Relaxed surfaces of Ta17Se3S4 (C2/m)

Miller indices refer to the conventional cell with roughly a = 50.1 Å, b = 3.3 Å, c = 13.8 Å, beta = 132.6°. A slab's termination, or an adsorbate's site, needn't be the most stable one. Unless it was free, the lattice is the bulk crystal's, which may come from another functional.

A (001) slab (16 S, 12 Se and 68 Ta atoms), relaxed in r2SCAN+rVV10:
96
Lattice="3.3257 0 0 1.6629 25.0855 0 0 0 34.9399" pbc="T T F"
Se 1.663 10.95 7.709
S 1.663 14.323 8.081
S 1.663 17.592 8.348
S 1.663 20.872 8.593
Se 1.663 24.23 8.577
Se 3.326 2.573 8.766
Ta 3.326 9.318 9.007
Ta 3.326 12.652 9.007
S 3.326 5.943 9.193
Ta 3.326 15.88 9.238
Ta 3.326 19.149 9.515
Ta 3.326 22.442 9.71
Ta 1.663 0.78 9.905
Ta 1.663 4.209 10.075
Ta 1.663 7.477 10.343
Ta 1.663 10.801 10.585
Ta 1.663 14.11 10.787
Ta 1.663 17.432 11.047
Ta 1.663 20.733 11.282
Ta 1.663 24.091 11.421
Ta 3.326 2.396 11.61
Ta 3.326 5.731 11.87
Ta 3.326 9.07 12.106
Ta 3.326 12.367 12.296
Ta 3.326 15.65 12.503
Ta 3.326 18.988 12.773
Ta 3.326 22.314 12.886
Ta 1.663 0.591 13.043
Ta 1.663 3.954 13.273
Ta 1.663 7.291 13.542
Ta 1.663 10.603 13.797
Ta 1.663 13.889 14.011
Ta 1.663 17.176 14.231
Ta 1.663 20.559 14.572
Ta 1.663 23.911 14.624
Ta 3.326 2.194 14.784
Ta 3.326 5.556 15.084
Ta 3.326 8.823 15.358
S 3.326 22.242 15.506
Ta 3.326 12.114 15.626
Ta 3.326 15.376 15.792
Se 1.663 0.444 15.902
Ta 3.326 18.556 15.908
Se 1.663 3.777 16.129
S 1.663 7.086 16.215
S 1.663 10.398 16.452
S 1.663 13.716 16.696
Se 1.663 17.055 17.325
Se 1.663 20.338 17.615
S 1.663 23.677 18.244
S 3.326 1.909 18.488
S 3.326 5.221 18.725
Se 3.326 8.53 18.811
Se 3.326 11.863 19.038
Ta 3.326 18.837 19.032
Ta 3.326 22.016 19.148
Ta 1.663 0.193 19.314
S 3.326 15.15 19.434
Ta 1.663 3.484 19.581
Ta 1.663 6.752 19.856
Ta 1.663 10.113 20.156
Ta 1.663 13.481 20.316
Ta 1.663 16.833 20.367
Ta 1.663 20.217 20.708
Ta 1.663 23.504 20.929
Ta 3.326 1.704 21.143
Ta 3.326 5.016 21.397
Ta 3.326 8.353 21.667
Ta 3.326 11.716 21.897
Ta 3.326 15.079 22.054
Ta 3.326 18.405 22.166
Ta 3.326 21.742 22.437
Ta 3.326 25.025 22.644
Ta 1.663 3.237 22.834
Ta 1.663 6.576 23.07
Ta 1.663 9.911 23.33
Ta 1.663 13.302 23.519
Ta 1.663 16.659 23.658
Ta 1.663 19.961 23.892
Ta 1.663 23.283 24.153
Ta 3.326 1.506 24.355
Ta 3.326 4.83 24.597
Ta 3.326 8.098 24.865
Ta 3.326 11.527 25.035
Ta 3.326 14.951 25.23
Ta 3.326 18.244 25.425
S 1.663 6.364 25.747
Ta 3.326 21.513 25.702
Ta 1.663 2.989 25.933
Ta 3.326 24.74 25.933
Se 1.663 9.734 26.174
S 1.663 16.521 26.347
Se 1.663 13.163 26.363
S 1.663 19.801 26.592
S 1.663 23.07 26.859
Se 3.326 1.358 27.231

A (15 1 -3) slab (40 S, 30 Se and 170 Ta atoms), relaxed in r2SCAN+rVV10 with the first 48 atoms held:
240
Lattice="17.0442 0 0 5.7293 21.1467 0 0 0 24.6665" pbc="T T F"
Ta 7.142 6.836 12.161
Ta 3.676 1.415 12.316
Ta 9.372 1.444 12.312
Ta 6.569 1.508 12.308
Ta 12.27 1.466 12.347
S 1.178 1.88 12.34
Ta 16.786 3.956 12.344
Ta 2.662 4.1 12.33
Ta 5.519 4.14 12.322
Ta 8.434 4.225 12.335
Ta 15.783 6.681 12.346
Ta 18.619 6.724 12.318
Ta 4.413 6.773 12.289
Se 10.12 6.757 12.318
Se 6.186 9.296 12.348
Ta 14.731 9.33 12.349
Ta 17.566 9.373 12.32
Ta 3.377 9.486 12.27
S 19.065 11.604 12.316
Ta 7.872 11.829 12.331
Ta 10.786 11.914 12.345
Ta 13.644 11.954 12.336
Ta 16.564 12.097 12.322
S 5.41 12.481 12.281
S 15.127 14.174 12.326
Ta 4.036 14.588 12.319
Se 18.452 14.954 12.291
Ta 17.19 17.295 12.292
Ta 20.087 17.295 12.339
Se 14.551 17.615 12.281
Ta 18.992 19.905 12.328
Ta 13.282 19.955 12.276
Ta 16.179 19.971 12.314
S 10.801 20.424 12.312
Se 14.898 1.1 12.375
S 10.896 3.572 12.386
S 14.284 4.449 12.35
Ta 12.928 6.568 12.397
Ta 11.892 9.281 12.378
Ta 9.736 14.546 12.358
Ta 6.934 14.61 12.355
Ta 12.63 14.638 12.351
S 11.234 16.777 12.354
Ta 5.856 17.229 12.353
Ta 8.753 17.245 12.39
Se 7.483 19.585 12.386
Ta 21.889 19.905 12.374
Ta 9.163 9.218 12.505
Se 5.445 12.633 7.139
S 9.326 10.131 7.24
Se 18.628 15.367 7.162
Se 7.323 19.352 7.243
Se 14.175 4.382 7.318
S 5.652 8.792 7.329
Se 11.194 16.622 7.3
S 14.89 18.213 7.298
S 14.735 0.767 7.351
S 1.353 2.077 7.389
Se 10.182 6.737 7.411
S 18.775 11.251 7.355
S 14.916 13.797 7.384
S 11.062 20.804 7.375
Ta 6.703 1.723 7.632
Ta 9.557 1.696 7.689
Ta 2.68 4.178 7.687
Ta 5.481 4.176 7.729
Ta 11.117 4.152 7.65
Ta 8.35 4.251 7.65
Ta 15.748 6.628 7.723
Ta 4.311 6.69 7.677
Ta 17.411 9.182 7.702
Ta 13.534 11.733 7.72
Ta 9.671 14.492 7.736
Ta 6.951 14.729 7.719
Ta 4.075 14.778 7.742
Ta 5.82 17.228 7.715
Ta 17.233 17.532 7.723
Ta 20.14 17.467 7.695
Ta 18.976 19.954 7.713
Ta 16.298 20.255 7.651
Ta 3.768 1.557 7.797
Ta 12.395 1.598 7.822
Ta 12.898 6.662 7.839
Ta 18.567 6.695 7.798
Ta 11.652 9.235 7.791
Ta 14.599 9.172 7.795
Ta 3.26 9.337 7.793
Ta 16.389 11.833 7.827
Ta 10.84 11.993 7.767
Ta 7.901 12.055 7.755
Ta 12.564 14.423 7.848
Ta 8.685 17.191 7.815
Ta 21.875 19.933 7.796
Ta 13.448 20.193 7.759
Ta 16.875 4.021 7.852
Ta 7.142 6.835 7.876
Ta 9.056 5.639 9.803
Ta 5.427 8.179 9.874
S 7.263 11.143 9.935
Ta 5.911 13.252 9.912
Se 20.309 13.556 9.9
Ta 19.11 15.957 9.898
Se 16.453 16.257 9.884
Ta 15.233 18.653 9.902
S 12.766 19.156 9.921
Ta 5.637 0.12 9.972
Ta 11.373 0.191 10.012
Ta 14.298 0.206 9.978
Ta 8.554 0.265 9.96
S 3.143 0.555 9.975
Ta 1.648 2.603 9.974
Ta 4.602 2.805 9.995
Ta 7.495 2.887 10.011
Ta 10.409 2.979 10.009
S 16.194 3.091 10.021
Ta 14.774 5.189 9.961
Ta 17.7 5.339 10.039
Ta 3.496 5.417 10.038
Se 12.045 5.377 9.96
Ta 6.307 5.456 9.987
Ta 10.989 7.82 10.04
Ta 2.451 8.065 10.01
Se 8.259 8.15 10.011
S 3.975 10.306 9.952
Ta 9.754 10.493 9.97
Ta 12.686 10.564 10.044
Ta 15.563 10.614 10.027
Ta 18.512 10.815 9.96
S 17.062 12.87 9.961
Ta 8.835 13.274 10.04
Ta 14.588 13.368 9.981
S 13.179 15.491 10.011
Ta 7.815 15.941 10.043
Ta 4.965 15.97 10.016
Ta 10.712 15.974 9.995
Se 9.49 18.344 10.014
Ta 20.98 18.633 10.022
Ta 6.835 18.662 9.963
Ta 18.127 18.671 9.993
Se 22.677 21.038 10.013
S 12.954 2.317 10.088
Ta 13.797 7.91 10.069
Ta 16.628 7.974 10.054
Ta 11.675 13.234 10.065
Ta 8.49 0.112 14.623
Ta 4.63 2.819 14.602
Ta 7.471 2.78 14.626
Ta 17.787 5.44 14.64
Ta 3.62 5.489 14.623
Ta 2.508 8.144 14.597
Ta 16.721 8.079 14.612
Ta 5.317 8.233 14.627
Ta 12.809 10.637 14.629
Ta 15.649 10.715 14.627
S 17.156 12.962 14.645
S 20.395 13.736 14.579
Ta 18.099 18.568 14.644
Ta 5.593 0.08 14.671
Ta 11.34 0.084 14.651
S 3.126 0.563 14.655
Ta 1.718 2.686 14.686
S 16.288 3.183 14.705
S 9.042 4.911 14.732
Ta 14.837 5.238 14.706
Ta 6.552 5.561 14.697
S 12.331 5.748 14.715
Se 8.046 7.904 14.655
Ta 13.854 7.988 14.657
Ta 9.999 10.598 14.679
Se 4.26 10.677 14.707
Ta 18.576 10.864 14.706
Ta 5.897 13.075 14.657
Ta 8.81 13.167 14.656
Ta 11.703 13.249 14.671
Ta 14.657 13.45 14.692
S 13.162 15.499 14.692
Ta 7.751 15.789 14.707
Ta 19.052 15.847 14.689
Ta 4.933 15.862 14.654
Ta 10.668 15.934 14.695
Se 16.402 16.162 14.653
S 9.269 18.044 14.745
Ta 15.2 18.538 14.703
Ta 20.952 18.53 14.673
Se 12.544 18.857 14.653
Ta 14.239 0.097 14.769
Se 13.041 2.498 14.766
Ta 10.395 2.802 14.754
Ta 10.879 7.875 14.793
Ta 6.802 18.548 14.765
Se 22.626 20.944 14.783
Ta 7.25 10.415 14.863
Ta 3.742 1.631 16.819
Ta 16.961 4.22 16.84
Ta 9.164 9.219 16.791
Ta 3.408 9.392 16.828
Ta 16.474 12.033 16.814
Ta 20.954 14.456 16.844
Ta 9.355 1.324 16.947
Ta 12.23 1.275 16.924
Ta 6.635 1.561 16.931
Ta 8.404 3.999 16.912
Ta 5.465 4.06 16.899
Ta 2.771 4.321 16.947
Ta 13.046 6.716 16.874
Ta 4.653 6.819 16.875
Ta 18.751 6.882 16.872
Ta 14.782 9.359 16.869
Ta 17.601 9.425 16.943
Ta 10.824 11.878 16.938
Ta 12.537 14.497 16.87
Ta 8.587 17.008 16.908
Ta 17.204 17.267 16.871
Ta 21.846 19.668 16.943
Ta 13.35 20.009 16.851
Ta 15.939 6.872 16.965
Ta 11.994 9.363 16.99
Ta 7.955 11.802 17.016
Ta 5.188 11.902 17.016
Ta 13.625 11.875 16.979
Ta 9.602 14.331 17.034
Ta 6.749 14.357 16.977
Ta 5.736 16.946 17.016
Ta 20.103 17.246 16.954
Ta 18.939 19.734 16.972
Ta 16.214 19.972 16.951
S 1.389 2.256 17.283
S 14.574 4.803 17.311
S 10.653 7.262 17.338
Se 6.123 9.317 17.255
Se 19.175 11.672 17.348
S 14.952 13.977 17.277
S 18.614 15.287 17.316
S 10.973 16.396 17.292
S 6.98 5.923 17.427
Se 14.712 17.848 17.423
S 7.144 18.987 17.369
Se 10.841 20.578 17.366
Se 14.721 0.687 17.504
Se 10.86 3.421 17.527

A (100) slab (8 S, 6 Se and 34 Ta atoms), relaxed in r2SCAN+rVV10 with the first 30 atoms held:
48
Lattice="3.3257 0 0 0 13.8189 0 0 0 33.4031" pbc="T T F"
Se 1.663 2.776 11.783
Ta 0 0.722 12.069
Ta 1.663 12.168 12.091
Ta 1.663 7.527 12.16
Ta 0 9.899 12.156
S 0 5.667 12.552
Se 1.663 0.367 14.114
Ta 1.663 5.146 14.418
Ta 1.663 9.771 14.445
Ta 0 12.144 14.447
Ta 0 7.515 14.503
S 0 3.266 14.812
S 1.663 11.65 16.268
Ta 1.663 2.695 16.624
Ta 0 5.096 16.756
Ta 1.663 7.42 16.796
Ta 0 9.814 16.863
S 0 0.81 17.052
Ta 1.663 0.338 18.88
Ta 0 2.659 19.004
Ta 1.663 4.956 19.055
Ta 0 7.256 19.111
Se 0 11.894 19.084
Ta 1.663 9.422 19.229
Ta 1.663 11.914 21.142
Ta 0 0.261 21.26
Ta 1.663 2.562 21.316
Se 0 9.443 21.287
Ta 0 4.858 21.368
Ta 1.663 7.18 21.491
Ta 0 0.722 7.456
Ta 1.663 12.376 7.54
Se 0 10.296 7.715
S 1.663 2.644 7.794
Ta 1.663 0.677 9.737
Ta 0 2.804 9.725
Ta 1.663 9.902 9.83
Ta 0 12.239 9.799
Se 0 7.838 10.095
Ta 0 11.622 23.337
S 0 6.688 23.357
Ta 1.663 0.133 23.522
Ta 0 2.413 23.619
Ta 1.663 4.803 23.742
S 1.663 11.948 25.269
S 0 4.19 25.619
Ta 0 0.05 25.757
Ta 1.663 2.25 25.846

A (11 1 -2) slab (32 S, 24 Se and 136 Ta atoms), relaxed in r2SCAN+rVV10 with the first 75 atoms held:
192
Lattice="15.3364 0 0 -7.8873 20.6038 0 0 0 26.1453" pbc="T T F"
Ta 10.098 0.372 11.035
Ta -2.076 7.973 11.037
S 11.567 5.977 11.114
Se -1.104 12.881 11.194
Ta 0.265 18.449 11.238
Ta 9.308 3.154 11.295
Ta -2.913 10.664 11.317
S -1.384 16.354 11.387
Ta 7.305 0.543 11.509
Ta 10.4 8.179 11.459
S 8.161 5.366 11.646
Ta -3.677 13.406 11.612
Ta 9.657 10.95 11.75
Ta -2.62 18.533 11.706
Ta 6.495 3.261 11.791
Se 7.84 8.749 11.861
Se -4.718 15.835 11.912
Ta 4.514 0.719 11.982
Ta 8.801 13.634 12.023
Ta 5.742 6.051 12.067
S -5.039 19.218 12.127
Ta 6.798 11.178 12.161
Ta 3.705 3.437 12.264
Ta 8.058 16.405 12.314
S 4.506 8.23 12.386
Ta 1.701 0.826 12.478
Ta 2.857 6.135 12.535
Ta 6.035 13.919 12.455
Se 4.226 11.703 12.579
Ta 0.911 3.608 12.738
Ta 5.198 16.611 12.736
S 6.892 18.607 12.659
Ta 2.091 8.885 12.824
Se 14.277 1.238 12.851
Ta 3.176 14.131 12.874
Ta 0.042 6.317 12.992
Ta 4.516 19.451 13.025
S 0.9 11.122 13.139
Ta 11.329 1.556 13.169
Ta 2.444 16.893 13.176
Ta 13.575 3.75 13.291
Ta -0.765 9.018 13.284
S 0.779 14.789 13.321
Ta 12.5 6.46 13.435
Ta 1.638 19.594 13.468
Se 10.626 4.069 13.609
Ta -1.497 11.779 13.585
Ta -0.411 17.026 13.636
Ta 8.656 1.698 13.722
Ta -3.518 9.3 13.724
S 10.124 7.304 13.801
Se -2.547 14.208 13.881
Ta -1.178 19.775 13.925
Ta 7.866 4.481 13.982
Ta -4.355 11.991 14.004
Ta 8.958 9.506 14.146
S -2.826 17.681 14.074
Ta 5.862 1.869 14.196
S 6.719 6.693 14.333
Ta -5.119 14.733 14.299
Ta 8.215 12.277 14.437
Ta -4.062 19.86 14.393
Ta 5.053 4.588 14.478
Se 6.397 10.076 14.548
Se -6.16 17.161 14.599
Ta 3.072 2.046 14.669
Ta 7.359 14.96 14.71
Ta 4.3 7.378 14.754
Ta 5.356 12.504 14.848
S -6.482 20.545 14.814
Ta 2.262 4.764 14.951
Ta 6.616 17.731 15.001
S 3.063 9.556 15.073
Ta 4.593 15.246 15.142
Ta 0.259 2.153 15.165
Se 14.601 1.867 6.41
S 3.565 8.164 7.551
Ta 4.712 5.902 7.741
Ta 1.322 1.36 7.891
Ta 2.987 3.611 7.881
Ta 2.059 6.176 7.99
Ta 0.065 3.731 8.141
S 13.077 4.881 8.112
Se 0.116 11.257 8.158
Ta 4.625 17.006 8.324
Ta 14.051 0.31 8.393
Ta 1.359 8.926 8.381
S 0.292 15.333 8.418
Ta -0.574 6.638 8.453
Ta 2.828 14.799 8.462
Ta 3.747 19.652 8.533
Ta 1.875 17.302 8.615
Se 9.439 7.698 8.71
Ta -1.51 9.223 8.694
S 9.4 3.832 8.792
Ta 10.884 1.738 8.904
Ta 11.9 6.897 8.89
Se -3.525 14.251 8.867
Ta 0.921 19.856 8.914
Ta 7.935 1.83 9.098
Ta 11.166 9.646 9.101
Ta -2.248 11.963 9.05
Ta -0.987 17.326 9.153
S -3.341 18.075 9.166
Ta -1.793 20.074 9.253
Ta 10.229 12.204 9.376
Ta 5.163 2.094 9.547
Ta 7.082 4.57 9.487
Se 5.833 10.668 9.481
Ta 8.352 9.905 9.606
S 5.958 6.845 9.681
Ta 7.558 12.642 9.789
Ta 9.436 14.943 9.766
S 8.195 17.076 9.848
Ta -4.517 20.157 9.845
Ta 4.264 4.778 9.981
Ta 6.505 15.215 9.957
Se -7.148 20.466 10.009
Ta 2.391 2.281 10.129
Ta 3.571 7.589 10.112
Ta 4.709 12.92 10.259
Ta 5.963 18.239 10.32
Ta 1.448 4.958 10.366
Ta -0.36 2.295 10.485
S 2.382 9.834 10.464
Ta 0.705 7.695 10.649
S 2.303 13.541 10.556
Ta 3.902 15.684 10.584
Ta 12.727 0.44 10.71
Ta -1.397 5.11 10.733
Se 12.273 2.986 10.928
Ta -0.025 10.481 10.863
Ta 1.028 15.679 10.946
Ta 3.125 18.332 10.86
Ta 1.413 7.444 15.204
Se 2.728 12.963 15.28
S 5.555 19.97 15.328
Ta -0.567 4.929 15.44
Ta 3.803 17.958 15.376
Ta -1.421 7.602 15.528
Ta 0.634 10.247 15.519
Ta 1.74 15.417 15.588
Ta 11.053 0.146 15.73
Se 12.839 2.62 15.65
Ta 10.016 2.826 15.82
Ta 1.008 18.215 15.799
Ta 8.127 0.347 16.007
S -0.774 12.221 15.99
S -0.659 16.103 15.988
Ta 11.958 5.117 16.11
Ta 11.094 7.828 16.055
Ta -2.208 10.121 16.119
Ta -3.094 12.988 16.143
Ta -1.855 18.396 16.346
Se 8.991 5.195 16.41
Ta 10.427 10.692 16.372
Ta 7.232 2.969 16.457
Ta 6.303 5.689 16.546
Ta 5.414 0.561 16.669
S 8.855 8.807 16.732
Ta 7.574 10.939 16.688
Ta 9.449 13.264 16.671
Ta 4.432 3.207 16.833
Ta 2.473 0.769 16.912
Ta 8.67 16.012 16.858
S -4.134 19.243 16.858
Se -4.16 15.246 16.975
Ta 6.793 13.689 17.077
Ta 3.543 5.797 17.174
S 5.117 7.77 17.26
Ta 2.771 8.484 17.271
Ta 1.716 3.483 17.353
Ta 3.949 13.911 17.392
Ta 5.887 16.251 17.35
Ta 0.74 6.098 17.522
Ta 5.136 19 17.546
Se 5.213 11.636 17.585
S 0.223 1.477 17.723
Ta -1.041 3.584 17.735
Ta -0.197 8.728 17.724
Se 7.604 18.224 17.737
Ta 3.25 16.674 17.764
Ta -2.152 6.576 17.867
Ta 9.577 1.384 18.025
S 1.487 10.437 17.969
Ta 2.271 19.257 17.968
Ta 0.447 16.954 18.061
S 11.861 0.432 18.321
Se 1.631 14.65 18.321
Ta -0.41 19.936 18.323
Se 12.147 4.429 18.799
S -1.619 17.898 18.853

A (11 1 -2) slab (32 S, 24 Se and 136 Ta atoms), relaxed in r2SCAN+rVV10:
192
Lattice="15.3364 0 0 -7.8873 20.6038 0 0 0 25.5404" pbc="T T F"
S 8.304 8.921 7.271
Se -6.14 17.451 7.259
Se 4.429 7.335 7.6
S 2.249 0.899 7.739
Ta 6.497 2.256 7.763
Ta 8.69 12.671 7.925
Ta 3.897 2.708 8.042
Ta 5.656 4.969 7.959
S 4.413 11.313 8.036
Ta 7.98 15.369 8.046
Ta -2.465 17.779 7.985
Ta 6.769 10.488 8.091
Ta -3.316 20.459 8.055
Se 13.854 3.695 8.234
Ta 2.864 5.287 8.267
Ta 6.044 13.22 8.26
S 5.823 20.44 8.306
Ta 0.989 2.935 8.442
Se 0.745 10.291 8.365
Ta 7.056 18.308 8.383
Ta 5.135 15.804 8.522
Ta 2.103 8.057 8.567
Ta 0.213 5.684 8.672
S 0.789 14.181 8.7
Ta 4.305 18.462 8.699
Ta 3.143 13.37 8.762
Ta 2.409 16.106 8.868
Ta -0.767 8.227 8.979
Se 10.233 6.553 9.071
Ta 11.564 0.601 9.225
S 10.28 2.733 9.248
Ta 12.759 5.887 9.177
Ta 1.688 18.767 9.19
Ta -1.622 10.954 9.336
S -2.907 13.062 9.349
Ta -0.353 16.395 9.294
Ta 8.628 0.844 9.427
Ta 11.856 8.629 9.431
Ta 8.951 8.824 9.64
Ta -1.042 19.14 9.599
Ta 7.943 3.586 9.694
Ta 10.797 11.184 9.704
Se -3.618 16.346 9.709
S 6.828 5.872 9.923
Ta -5.214 14.056 9.913
Ta 5.843 1.111 10.036
Ta -6.21 16.9 10.071
Ta 8.09 11.513 10.204
Ta 5.101 3.808 10.253
Ta 4.398 6.625 10.336
S 6.467 9.387 10.25
Ta -3.937 18.979 10.274
Se -6.664 19.483 10.32
Ta 2.938 1.133 10.377
Ta 7.343 14.209 10.478
S 0.56 1.992 10.638
Ta 2.294 4.002 10.618
Se 3.304 9.095 10.624
Ta 5.185 11.561 10.58
Ta 6.44 16.918 10.615
Ta -0.606 4.188 10.925
Ta 1.504 6.754 10.86
S 2.786 12.281 10.939
Ta 4.477 14.389 10.855
Ta 5.892 19.745 10.867
Ta 0.701 9.52 11.123
Ta 3.697 17.122 11.111
Ta 1.534 14.468 11.204
Ta -1.344 6.951 11.336
S 12.618 1.358 11.356
Se 12.152 4.656 11.411
Se -0.379 11.933 11.418
Ta 2.989 19.89 11.419
S -0.84 15.223 11.498
Ta 0.906 17.332 11.496
Ta -2.187 9.677 11.618
Ta 11.088 7.086 11.665
Ta 10.239 2.131 11.754
Ta -2.001 17.446 11.795
Ta 0.194 20.11 11.85
S 8.969 4.312 11.923
Ta -2.953 12.462 11.86
Ta 10.304 9.877 12.037
Ta 7.318 2.252 12.097
Se 8.558 7.632 12.069
S -4.207 14.553 12.235
Ta 6.588 5.092 12.335
Ta 9.473 12.572 12.343
Ta -2.586 20.267 12.311
Se -4.873 17.728 12.416
Ta 4.437 2.41 12.544
Ta 7.397 9.996 12.526
S 5.328 7.265 12.583
Ta 8.788 15.464 12.572
Ta 7.754 18.29 12.569
Ta 3.679 5.165 12.766
Ta 6.655 12.785 12.775
Ta 1.546 2.486 12.968
Ta 2.937 7.955 13.014
S 5.006 10.685 12.957
Ta 5.897 15.54 12.996
Ta -5.307 20.264 12.972
Se 15.207 0.223 13.124
Ta 0.861 5.378 13.198
Ta 3.746 12.859 13.205
Ta 5.033 18.287 13.23
S -0.796 3.397 13.305
Ta 3.016 15.698 13.444
Ta 0.03 8.073 13.503
Se 1.776 10.319 13.471
S 1.365 13.638 13.618
Ta 12.335 0.505 13.745
Ta -2.05 5.489 13.68
Ta 2.252 18.444 13.691
Ta 0.095 15.82 13.787
Ta -2.815 8.274 13.923
Ta -0.754 10.864 13.876
Ta 9.427 0.618 14.044
S 11.174 2.728 14.042
Se 10.713 6.017 14.122
Se -1.819 13.295 14.129
Ta -0.542 18.665 14.122
Ta -3.658 11 14.204
S -2.284 16.593 14.184
Ta 8.8 3.483 14.337
Ta 6.637 0.829 14.429
Ta 9.633 8.431 14.417
S 7.548 5.67 14.601
Ta -4.397 13.762 14.615
Ta 5.857 3.561 14.686
Ta 8.83 11.196 14.68
Ta -3.445 18.809 14.673
Ta 3.894 1.032 14.926
Se 7.03 8.855 14.917
Ta 8.04 13.948 14.922
S -5.563 15.959 14.903
Ta 5.149 6.389 14.96
Ta 2.991 3.742 15.063
Ta 5.936 11.326 15.205
Ta 7.396 16.817 15.164
Se -6.226 19.072 15.22
Ta 2.244 6.437 15.337
S 3.867 8.563 15.29
Ta 5.233 14.142 15.288
Ta 6.383 19.575 15.266
Ta 1.207 1.05 15.47
Ta 4.491 16.839 15.504
Ta 0.212 3.895 15.627
S 3.506 12.078 15.617
Se 13.952 1.604 15.831
Ta -0.463 6.766 15.836
Ta 2.391 14.365 15.846
Ta 1.383 9.127 15.901
Ta 3.488 19.414 15.941
Ta -1.522 9.321 16.11
Ta 1.706 17.107 16.114
Ta 10.687 1.555 16.247
S 13.241 4.888 16.192
Ta 11.955 6.996 16.205
S 0.054 15.218 16.293
Ta -1.231 17.349 16.315
Ta -2.425 12.063 16.364
Ta 0.759 19.788 16.35
Se 0.101 11.398 16.469
Ta 11.101 9.723 16.562
Ta 7.925 1.845 16.673
S 9.545 3.77 16.841
Ta 7.191 4.581 16.779
Ta -1.858 20.092 16.841
Ta 10.121 12.267 16.869
Ta 5.199 2.146 17.018
Ta 8.231 9.893 16.973
Ta 9.345 15.015 17.099
Se 9.589 7.659 17.175
S -3.376 18.114 17.234
Ta -4.609 20.246 17.158
Ta 4.29 4.73 17.281
Ta 7.47 12.663 17.274
Se -3.52 14.255 17.307
Ta 3.565 7.463 17.45
Ta 2.354 2.581 17.494
S 5.921 6.638 17.504
Ta 6.437 15.243 17.498
Ta 5.763 18.096 17.486
Ta 12.799 0.172 17.556
Ta 1.643 5.28 17.616
Ta 4.677 12.982 17.581
Ta 3.837 15.695 17.777
S 8.084 17.051 17.801
Se 5.905 10.615 17.941
Se 1.137 0.5 18.282
S 2.03 9.029 18.269
